Relaxed structures: Cmcm TlI(001) on F-43m GaAs(110)

3 cells of TlI(001) on 4 of GaAs(110), with [110] along [1-1-2]; the film is strained by +1.5% and +0.4% in the plane and −0.8% along its normal. The learned potential PET-MAD placed the film on the substrate, for up to three pairs of terminations. DFT then relaxed up to 6 Å on each side of the interface, with the rest of the substrate held and the rest of the film rigid, and the same atoms of each slab alone.

The interface (48 As, 48 Ga, 21 I and 21 Tl atoms), relaxed in r2SCAN+rVV10:
138
Lattice="3.9949 5.6497 0 -11.9848 5.6497 0 0 0 53.76" pbc="T T F"
As -0.008 1.229 6.553
As -7.998 6.878 6.553
As -4.003 6.878 6.553
As -0.008 6.878 6.553
Ga -2.005 2.421 7.222
Ga -9.995 8.071 7.222
Ga -6 8.071 7.222
Ga -2.005 8.071 7.222
Ga -0.001 0.015 8.706
Ga -7.991 5.665 8.706
Ga -3.996 5.665 8.706
Ga -0.001 5.665 8.706
As -5.995 4.246 8.806
As -2 4.246 8.806
As 1.995 4.246 8.806
As -5.995 9.896 8.806
As -0.001 1.387 10.772
Ga -1.998 2.811 10.804
As -7.991 7.037 10.772
As -3.996 7.037 10.772
As -0.001 7.037 10.772
Ga -9.988 8.46 10.804
Ga -5.992 8.46 10.804
Ga -1.998 8.46 10.804
Ga 0 0 12.785
As -5.992 4.237 12.785
As -1.998 4.237 12.785
As 1.998 4.237 12.785
Ga -7.99 5.65 12.785
Ga -3.995 5.65 12.785
Ga 0 5.65 12.785
As -5.992 9.887 12.785
As 0 1.412 14.783
Ga -5.992 2.825 14.783
Ga -1.998 2.825 14.783
Ga 1.998 2.825 14.783
As -7.99 7.062 14.783
As -3.995 7.062 14.783
As 0 7.062 14.783
Ga -5.992 8.475 14.783
Ga 0 0 16.78
As -5.992 4.237 16.78
As -1.998 4.237 16.78
As 1.998 4.237 16.78
Ga -7.99 5.65 16.78
Ga -3.995 5.65 16.78
Ga 0 5.65 16.78
As -5.992 9.887 16.78
As 0 1.412 18.778
Ga -5.992 2.825 18.778
Ga -1.998 2.825 18.778
Ga 1.998 2.825 18.778
As -7.99 7.062 18.778
As -3.995 7.062 18.778
As 0 7.062 18.778
Ga -5.992 8.475 18.778
Ga 0 0 20.775
As -5.992 4.237 20.775
As -1.998 4.237 20.775
As 1.998 4.237 20.775
Ga -7.99 5.65 20.775
Ga -3.995 5.65 20.775
Ga 0 5.65 20.775
As -5.992 9.887 20.775
As 0 1.412 22.773
Ga -5.992 2.825 22.773
Ga -1.998 2.825 22.773
Ga 1.998 2.825 22.773
As -7.99 7.062 22.773
As -3.995 7.062 22.773
As 0 7.062 22.773
Ga -5.992 8.475 22.773
As -5.983 4.23 24.78
As -2.001 4.226 24.791
As 1.996 4.225 24.766
Ga -7.978 5.64 24.755
Ga -0.003 5.641 24.753
Ga -3.991 5.656 24.779
As -5.982 9.878 24.789
Ga -7.989 11.282 24.757
As -0.007 1.413 26.744
As -7.962 7.075 26.738
As -0.004 7.108 26.745
Ga -6.003 2.865 26.824
Ga -1.975 2.858 26.845
As -3.981 7.074 26.79
Ga -9.984 8.443 26.756
Ga -5.973 8.484 26.82
Ga -0.048 5.273 28.292
Ga -3.956 5.428 28.584
Ga -7.966 5.502 28.578
Ga -8.013 11.104 28.556
As 1.975 4.096 28.811
As -5.985 4.123 28.905
As -5.976 9.813 28.877
As -1.99 4.054 28.998
I -7.926 6.871 30.952
I -0.348 1.038 31.087
Tl -4.827 2.601 31.239
I -3.786 6.623 31.168
Tl 1.703 3.575 31.745
Tl -5.752 9.692 31.796
I -6.593 3.673 33.995
Tl -5.766 6.966 33.995
I -0.1 5.582 34.118
Tl -2.786 3.648 34.181
Tl 3.696 5.294 34.3
I -9.54 7.162 34.456
I -1.235 1.825 36.718
Tl 1.524 3.726 36.725
Tl -7.797 5.609 36.725
I -3.898 5.591 36.718
Tl -1.139 7.492 36.725
I -6.561 9.358 36.718
I -6.808 3.501 39.309
Tl -2.91 3.476 39.305
I -0.149 5.384 39.309
Tl 3.748 5.359 39.305
Tl -5.574 7.242 39.305
I -9.471 7.267 39.309
I -1.235 1.825 41.891
Tl 1.524 3.726 41.898
Tl -7.797 5.609 41.898
I -3.898 5.591 41.891
Tl -1.139 7.492 41.898
I -6.561 9.358 41.891
I -6.858 3.475 44.545
I -0.2 5.358 44.545
I -9.521 7.242 44.545
Tl -2.946 3.435 44.57
Tl 3.712 5.318 44.57
Tl -5.609 7.202 44.57
Tl 1.371 3.643 47.05
Tl -7.95 5.526 47.05
Tl -1.292 7.409 47.05
I -1.425 1.682 47.109
I -4.088 5.449 47.109
I -6.752 9.215 47.109

The strained slab of Cmcm TlI(001) alone (21 I and 21 Tl atoms), relaxed in r2SCAN+rVV10:
42
Lattice="3.9949 5.6497 0 -11.9848 5.6497 0 0 0 28.8" pbc="T T F"
I -1.404 1.705 6.652
Tl 1.33 3.625 6.741
Tl -7.971 5.519 6.741
I -4.062 5.47 6.651
Tl -1.323 7.4 6.742
I -6.718 9.24 6.65
Tl -2.967 3.427 9.144
Tl 3.697 5.307 9.137
Tl -5.626 7.196 9.141
I -6.876 3.469 9.182
I -0.221 5.351 9.18
I -9.538 7.237 9.18
I -1.237 1.829 11.819
Tl 1.522 3.73 11.827
Tl -7.8 5.614 11.827
I -3.901 5.596 11.819
Tl -1.141 7.497 11.827
I -6.564 9.362 11.819
I -6.81 3.505 14.41
Tl -2.913 3.48 14.406
I -0.152 5.388 14.41
Tl 3.745 5.364 14.406
Tl -5.576 7.247 14.406
I -9.473 7.272 14.41
I -1.237 1.829 16.992
Tl 1.522 3.73 17
Tl -7.8 5.614 17
I -3.901 5.596 16.992
Tl -1.141 7.497 17
I -6.564 9.362 16.992
I -6.86 3.479 19.646
I -0.202 5.363 19.646
I -9.523 7.246 19.646
Tl -2.948 3.44 19.671
Tl 3.71 5.323 19.671
Tl -5.612 7.206 19.671
I -1.427 1.687 22.21
Tl 1.369 3.647 22.151
Tl -7.953 5.53 22.151
I -4.091 5.453 22.21
Tl -1.294 7.414 22.151
I -6.754 9.219 22.21
